Relaxed surfaces of Fe2GaBO5 (Pbam)

Miller indices refer to the conventional cell with roughly a = 9.7 Å, b = 12.4 Å, c = 3.1 Å. A slab's termination, or an adsorbate's site, needn't be the most stable one. Unless it was free, the lattice is the bulk crystal's, which may come from another functional.

A (001) slab with NH3 added as an adsorbate (12 B, 24 Fe, 12 Ga, 3 H, 1 N and 60 O atoms, net moment 48 μB), relaxed in r2SCAN+U with the first 29 atoms held:
112
Lattice="9.6028 0 0 0 12.2752 0 0 0 23.1711" pbc="T T F"
O 8.18 4.786 5.884
Fe 9.597 6.137 5.928
O 1.411 7.486 5.888
Fe 9.598 0 5.971
O 0.873 1.692 5.96
O 8.72 10.583 5.962
Fe 9.371 3.241 6.075
Fe 0.22 9.032 6.078
O 1.234 4.596 6.418
O 8.353 7.679 6.401
B 2.488 4.498 6.949
B 7.104 7.776 6.944
O 3.043 3.252 7.205
O 6.551 9.022 7.207
O 7.937 0.369 7.272
O 5.855 1.573 7.269
B 7.211 1.561 7.343
O 3.189 5.632 7.309
O 6.405 6.642 7.308
B 2.383 10.714 7.342
O 3.739 10.7 7.271
O 1.66 11.907 7.268
Ga 2.097 1.605 7.398
Ga 7.252 4.925 7.448
Ga 2.343 7.348 7.45
Ga 7.496 10.67 7.4
O 7.917 2.73 7.487
O 1.675 9.546 7.485
Fe 4.797 -0.001 7.608
Fe 4.667 2.843 8.564
Fe 4.922 9.428 8.575
O 3.488 1.132 8.723
O 5.867 4.407 8.715
Fe 4.793 6.143 8.658
O 3.723 7.869 8.73
O 6.107 11.142 8.725
O 0.951 1.774 8.94
O 8.644 10.497 8.943
Fe 9.6 12.273 8.912
Fe 9.392 3.329 8.985
O 8.375 5.041 8.965
O 1.225 7.238 8.973
Fe 0.205 8.942 8.984
O 3.151 3.304 10.2
Fe 0.001 6.142 10.193
O 6.437 8.971 10.21
O 8.027 0.453 10.347
Ga 2.279 1.467 10.335
O 5.918 1.649 10.319
O 1.111 4.485 10.337
B 2.481 4.511 10.284
Ga 7.056 4.668 10.332
O 3.222 5.682 10.332
O 6.363 6.592 10.334
B 7.107 7.764 10.287
O 8.475 7.785 10.337
O 3.682 10.616 10.326
Ga 7.32 10.803 10.337
B 7.285 1.624 10.383
Ga 2.529 7.616 10.379
B 2.316 10.648 10.386
O 1.576 11.823 10.351
Fe 4.801 12.267 10.411
O 7.95 2.832 10.47
O 1.64 9.447 10.463
O 3.598 1.094 11.705
Fe 4.609 2.796 11.665
O 5.744 4.367 11.737
Fe 4.983 9.454 11.702
O 6.009 11.173 11.709
Fe 4.775 6.155 11.787
O 3.814 7.913 11.802
O 1.085 1.747 11.943
O 8.273 4.987 11.931
O 1.307 7.286 11.941
Fe 0.022 0.007 12.038
O 8.535 10.554 11.955
Fe 9.473 3.282 12.087
Fe 0.152 9.006 12.085
Fe 9.584 6.116 12.914
Ga 2.481 1.282 13.235
O 3.114 3.373 13.193
O 6.504 8.876 13.197
Ga 7.151 11.067 13.219
Ga 6.904 4.528 13.269
B 2.43 4.562 13.324
B 7.209 7.708 13.337
O 8.004 0.507 13.367
O 1.072 4.575 13.397
O 3.185 5.731 13.395
O 6.496 6.511 13.406
Ga 2.589 7.699 13.414
O 8.568 7.72 13.416
O 1.786 9.471 13.415
O 1.634 11.845 13.386
O 7.862 2.887 13.469
B 7.312 1.641 13.74
B 2.328 10.699 13.727
O 6.072 1.549 14.305
O 3.557 10.769 14.331
Fe 4.605 2.904 14.609
Fe 5.031 9.407 14.578
O 5.707 4.45 14.724
Fe 4.842 6.149 14.688
O 3.988 7.835 14.74
Fe 4.818 0.018 14.773
O 3.41 1.375 14.816
O 6.235 10.938 14.792
H 0.362 7.727 14.971
N 1.291 7.321 15.081
H 1.194 6.358 15.387
H 1.8 7.833 15.794

A (001) slab (12 B, 24 Fe, 12 Ga and 60 O atoms, net moment 48 μB), relaxed in r2SCAN+U with the first 29 atoms held:
108
Lattice="9.6028 0 0 0 12.2752 0 0 0 23.1711" pbc="T T F"
O 8.18 4.786 5.884
Fe 9.597 6.137 5.928
O 1.411 7.486 5.888
Fe 9.598 0 5.971
O 0.873 1.692 5.96
O 8.72 10.583 5.962
Fe 9.371 3.241 6.075
Fe 0.22 9.032 6.078
O 1.234 4.596 6.418
O 8.353 7.679 6.401
B 2.488 4.498 6.949
B 7.104 7.776 6.944
O 3.043 3.252 7.205
O 6.551 9.022 7.207
O 7.937 0.369 7.272
O 5.855 1.573 7.269
B 7.211 1.561 7.343
O 3.189 5.632 7.309
O 6.405 6.642 7.308
B 2.383 10.714 7.342
O 3.739 10.7 7.271
O 1.66 11.907 7.268
Ga 2.097 1.605 7.398
Ga 7.252 4.925 7.448
Ga 2.343 7.348 7.45
Ga 7.496 10.67 7.4
O 7.917 2.73 7.487
O 1.675 9.546 7.485
Fe 4.797 -0.001 7.608
Fe 4.67 2.845 8.569
Fe 4.925 9.43 8.571
O 3.487 1.131 8.723
O 5.872 4.408 8.717
Fe 4.798 6.138 8.651
O 3.723 7.867 8.718
O 6.107 11.144 8.725
Fe 9.599 0 8.907
O 0.949 1.777 8.94
O 8.645 10.499 8.943
Fe 9.397 3.341 8.987
O 8.384 5.051 8.968
O 1.211 7.225 8.97
Fe 0.199 8.936 8.989
O 3.151 3.301 10.199
O 6.443 8.975 10.202
O 8.025 0.458 10.346
Ga 2.272 1.466 10.333
O 5.917 1.657 10.324
O 1.113 4.482 10.348
B 2.481 4.507 10.288
Ga 7.074 4.671 10.338
O 3.223 5.68 10.329
Fe 9.598 6.138 10.263
O 6.372 6.596 10.329
Ga 2.522 7.604 10.34
B 7.114 7.769 10.288
O 8.481 7.795 10.348
O 3.68 10.618 10.324
Ga 7.323 10.81 10.336
O 1.571 11.817 10.343
Fe 4.798 0 10.407
B 7.284 1.631 10.385
B 2.313 10.644 10.385
O 7.955 2.837 10.472
O 1.642 9.439 10.473
O 3.585 1.088 11.704
Fe 4.594 2.798 11.681
O 5.751 4.36 11.73
O 3.845 7.915 11.731
Fe 5.001 9.478 11.687
O 6.012 11.19 11.707
Fe 4.798 6.138 11.768
O 8.288 5.005 11.949
Fe 9.6 0 12.027
O 1.072 1.729 11.955
O 1.308 7.271 11.951
O 8.524 10.546 11.957
Fe 9.471 3.291 12.103
Fe 0.125 8.984 12.105
Fe 9.599 6.137 13.059
Ga 2.453 1.215 13.225
O 3.118 3.406 13.186
O 6.478 8.868 13.188
Ga 7.143 11.062 13.228
Ga 6.899 4.532 13.272
B 2.411 4.576 13.329
Ga 2.697 7.743 13.274
B 7.185 7.699 13.329
O 7.99 0.503 13.369
O 1.055 4.564 13.399
O 3.137 5.768 13.401
O 6.459 6.507 13.4
O 8.54 7.711 13.4
O 1.608 11.772 13.366
O 7.842 2.883 13.466
O 1.753 9.392 13.467
B 7.292 1.637 13.736
B 2.306 10.638 13.733
O 6.048 1.539 14.291
O 3.552 10.735 14.283
Fe 4.578 2.893 14.594
Fe 5.02 9.38 14.596
O 5.677 4.446 14.709
Fe 4.797 6.137 14.702
O 3.92 7.829 14.711
Fe 4.8 -0.001 14.756
O 3.384 1.351 14.787
O 6.214 10.922 14.791
